Relaxed structures: Tl2PdBr4

One point defect at a time was put into Tl2PdBr4: Br-on-Pd antisite; Tl-on-Pd antisite; Br-on-Tl antisite. The perfect cell has 28 atoms. Its lattice was held, and the atoms relaxed.

Tl2PdBr4 (P4/mmm), relaxed in SG4 (VASP):
{"group": "P4/mmm", "cell": {"a": 7.391, "c": 4.279}, "sites": [["Br", "4j", 0.2322, 0.2322, 0], ["Pd", "1a", 0, 0, 0], ["Tl", "2e", 0, 0.5, 0.5]]}

Tl2PdBr4 (P4/mmm), relaxed in r2SCAN+rVV10 (our DFT code):
{"group": "P4/mmm", "cell": {"a": 7.396, "c": 4.258}, "sites": [["Br", "4j", 0.2346, 0.2346, 0], ["Pd", "1a", 0, 0, 0], ["Tl", "2e", 0, 0.5, 0.5]]}

Tl2PdBr4 (P4/mmm), relaxed in r2SCAN0 (our DFT code):
{"group": "P4/mmm", "cell": {"a": 7.509, "c": 4.357}, "sites": [["Br", "4j", 0.23, 0.23, 0], ["Pd", "1a", 0, 0, 0], ["Tl", "2e", 0, 0.5, 0.5]]}

Tl2PdBr4 (P4/mmm), relaxed in HSE06 (our DFT code):
{"group": "P4/mmm", "cell": {"a": 7.558, "c": 4.44}, "sites": [["Br", "4j", 0.2288, 0.2288, 0], ["Pd", "1a", 0, 0, 0], ["Tl", "2e", 0, 0.5, 0.5]]}

A neutral Br-on-Pd antisite in Tl2PdBr4 (P4/mmm), 28-atom cell, relaxed in r2SCAN (our DFT code):
{"group": "Immm", "cell": {"a": 10.602, "b": 10.602, "c": 17.359}, "sites": [["Br", "2b", 0, 0.5, 0.5], ["Br", "4e", 0.24, 0.5, 0.5], ["Br", "4f", 0.2281, 0.5, 0], ["Br", "4g", 0, 0.2676, 0], ["Br", "4h", 0, 0.1844, 0.5], ["Br", "8l", 0, 0.2687, 0.2459], ["Br", "8m", 0.2316, 0.5, 0.2487], ["Pd", "2d", 0, 0.5, 0], ["Pd", "4j", 0, 0.5, 0.2466], ["Tl", "16o", 0.2366, 0.242, 0.3778]]}

A neutral Br-on-Pd antisite in Tl2PdBr4 (P4/mmm), 28-atom cell, relaxed in PBEsol (our DFT code):
{"group": "Immm", "cell": {"a": 10.396, "b": 10.396, "c": 17.072}, "sites": [["Br", "2b", 0, 0.5, 0.5], ["Br", "4e", 0.2429, 0.5, 0.5], ["Br", "4f", 0.2308, 0.5, 0], ["Br", "4g", 0, 0.2658, 0], ["Br", "4h", 0, 0.185, 0.5], ["Br", "8l", 0, 0.2668, 0.2461], ["Br", "8m", 0.2334, 0.5, 0.249], ["Pd", "2d", 0, 0.5, 0], ["Pd", "4j", 0, 0.5, 0.2467], ["Tl", "16o", 0.2374, 0.2424, 0.3778]]}

A neutral Br-on-Pd antisite in Tl2PdBr4 (P4/mmm), 28-atom cell, relaxed in SG4 (VASP):
{"group": "Immm", "cell": {"a": 10.453, "b": 10.453, "c": 17.118}, "sites": [["Br", "2b", 0, 0.5, 0.5], ["Br", "4e", 0.241, 0.5, 0.5], ["Br", "4f", 0.2298, 0.5, 0], ["Br", "4g", 0, 0.2673, 0], ["Br", "4h", 0, 0.1853, 0.5], ["Br", "8l", 0, 0.2682, 0.2462], ["Br", "8m", 0.2321, 0.5, 0.2489], ["Pd", "2d", 0, 0.5, 0], ["Pd", "4j", 0, 0.5, 0.2468], ["Tl", "16o", 0.237, 0.2417, 0.378]]}

A neutral Br-on-Pd antisite in Tl2PdBr4 (P4/mmm), 28-atom cell, relaxed in r2SCAN+rVV10 (our DFT code):
{"group": "Immm", "cell": {"a": 10.46, "b": 10.46, "c": 17.031}, "sites": [["Br", "2b", 0, 0.5, 0.5], ["Br", "4e", 0.2433, 0.5, 0.5], ["Br", "4f", 0.2301, 0.5, 0], ["Br", "4g", 0, 0.2646, 0], ["Br", "4h", 0, 0.1815, 0.5], ["Br", "8l", 0, 0.2658, 0.2446], ["Br", "8m", 0.2344, 0.5, 0.2487], ["Pd", "2d", 0, 0.5, 0], ["Pd", "4j", 0, 0.5, 0.2457], ["Tl", "16o", 0.2363, 0.2434, 0.3778]]}

A neutral Br-on-Pd antisite in Tl2PdBr4 (P4/mmm), 28-atom cell, relaxed in HSE06 (our DFT code):
{"group": "Immm", "cell": {"a": 10.689, "b": 10.689, "c": 17.759}, "sites": [["Br", "2b", 0, 0.5, 0.5], ["Br", "4e", 0.2355, 0.5, 0.5], ["Br", "4f", 0.2269, 0.5, 0], ["Br", "4g", 0, 0.2708, 0], ["Br", "4h", 0, 0.2017, 0.5], ["Br", "8l", 0, 0.2714, 0.2483], ["Br", "8m", 0.2287, 0.5, 0.2499], ["Pd", "2d", 0, 0.5, 0], ["Pd", "4j", 0, 0.5, 0.2488], ["Tl", "16o", 0.2417, 0.2405, 0.376]]}

A neutral Tl-on-Pd antisite in Tl2PdBr4 (P4/mmm), 28-atom cell, spin-polarized, relaxed in r2SCAN (our DFT code):
{"group": "I4mm", "cell": {"a": 10.602, "c": 17.359}, "sites": [["Br", "8d", 0, 0.231, 0.5081], ["Br", "8d", 0, 0.2317, 0.2536], ["Br", "8d", 0, 0.2318, 0.7585], ["Br", "8d", 0, 0.257, 0.9989], ["Pd", "2a", 0, 0, 0.2539], ["Pd", "2a", 0, 0, 0.5088], ["Pd", "2a", 0, 0, 0.7647], ["Tl", "2a", 0, 0, 0.9354], ["Tl", "8c", 0.2419, 0.2419, 0.3819], ["Tl", "8c", 0.2437, 0.2437, 0.1242]]}

A neutral Tl-on-Pd antisite in Tl2PdBr4 (P4/mmm), 28-atom cell, spin-polarized, relaxed in PBEsol (our DFT code):
{"group": "I4mm", "cell": {"a": 10.396, "c": 17.072}, "sites": [["Br", "8d", 0, 0.233, 0.5077], ["Br", "8d", 0, 0.2334, 0.2541], ["Br", "8d", 0, 0.234, 0.758], ["Br", "8d", 0, 0.2603, 0.9994], ["Pd", "2a", 0, 0, 0.2546], ["Pd", "2a", 0, 0, 0.5083], ["Pd", "2a", 0, 0, 0.7645], ["Tl", "2a", 0, 0, 0.9346], ["Tl", "8c", 0.2429, 0.2429, 0.3822], ["Tl", "8c", 0.2436, 0.2436, 0.1242]]}

A neutral Tl-on-Pd antisite in Tl2PdBr4 (P4/mmm), 28-atom cell, spin-polarized, relaxed in r2SCAN+rVV10 (our DFT code):
{"group": "I4mm", "cell": {"a": 10.46, "c": 17.031}, "sites": [["Br", "8d", 0, 0.2337, 0.5079], ["Br", "8d", 0, 0.2345, 0.2544], ["Br", "8d", 0, 0.2347, 0.7566], ["Br", "8d", 0, 0.2595, 0.9997], ["Pd", "2a", 0, 0, 0.255], ["Pd", "2a", 0, 0, 0.5087], ["Pd", "2a", 0, 0, 0.7622], ["Tl", "2a", 0, 0, 0.9348], ["Tl", "8c", 0.2429, 0.2429, 0.3821], ["Tl", "8c", 0.2442, 0.2442, 0.1252]]}

A neutral Tl-on-Pd antisite in Tl2PdBr4 (P4/mmm), 28-atom cell, spin-polarized, relaxed in r2SCAN0 (our DFT code):
{"group": "I4mm", "cell": {"a": 10.62, "c": 17.426}, "sites": [["Br", "8d", 0, 0.2293, 0.5078], ["Br", "8d", 0, 0.2297, 0.7598], ["Br", "8d", 0, 0.2299, 0.2525], ["Br", "8d", 0, 0.2537, 0.9988], ["Pd", "2a", 0, 0, 0.2525], ["Pd", "2a", 0, 0, 0.5086], ["Pd", "2a", 0, 0, 0.7646], ["Tl", "2a", 0, 0, 0.9407], ["Tl", "8c", 0.2419, 0.2419, 0.3808], ["Tl", "8c", 0.2455, 0.2455, 0.1248]]}

A neutral Tl-on-Pd antisite in Tl2PdBr4 (P4/mmm), 28-atom cell, spin-polarized, relaxed in HSE06 (our DFT code):
{"group": "I4mm", "cell": {"a": 10.689, "c": 17.759}, "sites": [["Br", "8d", 0, 0.2282, 0.5083], ["Br", "8d", 0, 0.2285, 0.7618], ["Br", "8d", 0, 0.2287, 0.2516], ["Br", "8d", 0, 0.2541, 0.9978], ["Pd", "2a", 0, 0, 0.2514], ["Pd", "2a", 0, 0, 0.5092], ["Pd", "2a", 0, 0, 0.767], ["Tl", "2a", 0, 0, 0.9412], ["Tl", "8c", 0.2412, 0.2412, 0.3806], ["Tl", "8c", 0.2448, 0.2448, 0.1237]]}

A neutral Br-on-Tl antisite in Tl2PdBr4 (P4/mmm), 28-atom cell, spin-polarized, relaxed in r2SCAN (our DFT code):
{"group": "Fmmm", "cell": {"a": 14.994, "b": 14.994, "c": 17.359}, "sites": [["Br", "4a", 0, 0, 0], ["Br", "32p", 0.1311, 0.1162, 0.3749], ["Br", "32p", 0.1392, 0.1161, 0.1304], ["Pd", "16n", 0.2465, 0, 0.3716], ["Tl", "4b", 0, 0, 0.5], ["Tl", "8e", 0.25, 0.25, 0], ["Tl", "8f", 0.25, 0.25, 0.25], ["Tl", "8i", 0, 0, 0.245]]}

A neutral Br-on-Tl antisite in Tl2PdBr4 (P4/mmm), 28-atom cell, spin-polarized, relaxed in PBEsol (our DFT code) (doubtful):
{"group": "Fmmm", "cell": {"a": 14.702, "b": 14.702, "c": 17.072}, "sites": [["Br", "4a", 0, 0, 0], ["Br", "32p", 0.129, 0.1173, 0.3749], ["Br", "32p", 0.1403, 0.1179, 0.1327], ["Pd", "16n", 0.245, 0, 0.3702], ["Tl", "4b", 0, 0, 0.5], ["Tl", "8e", 0.25, 0.25, 0], ["Tl", "8f", 0.25, 0.25, 0.25], ["Tl", "8i", 0, 0, 0.2438]]}

A neutral Br-on-Tl antisite in Tl2PdBr4 (P4/mmm), 28-atom cell, spin-polarized, relaxed in r2SCAN+rVV10 (our DFT code):
{"group": "Fmmm", "cell": {"a": 14.793, "b": 14.793, "c": 17.031}, "sites": [["Br", "4a", 0, 0, 0], ["Br", "32p", 0.1296, 0.1177, 0.375], ["Br", "32p", 0.1384, 0.118, 0.1315], ["Pd", "16n", 0.2462, 0, 0.371], ["Tl", "4b", 0, 0, 0.5], ["Tl", "8e", 0.25, 0.25, 0], ["Tl", "8f", 0.25, 0.25, 0.25], ["Tl", "8i", 0, 0, 0.2449]]}

A neutral Br-on-Tl antisite in Tl2PdBr4 (P4/mmm), 28-atom cell, spin-polarized, relaxed in HSE06 (our DFT code):
{"group": "Fmmm", "cell": {"a": 15.116, "b": 15.116, "c": 17.759}, "sites": [["Br", "4a", 0, 0, 0], ["Br", "32p", 0.1327, 0.1148, 0.3755], ["Br", "32p", 0.1407, 0.1149, 0.1324], ["Pd", "16n", 0.2464, 0, 0.371], ["Tl", "4b", 0, 0, 0.5], ["Tl", "8e", 0.25, 0.25, 0], ["Tl", "8f", 0.25, 0.25, 0.25], ["Tl", "8i", 0, 0, 0.247]]}
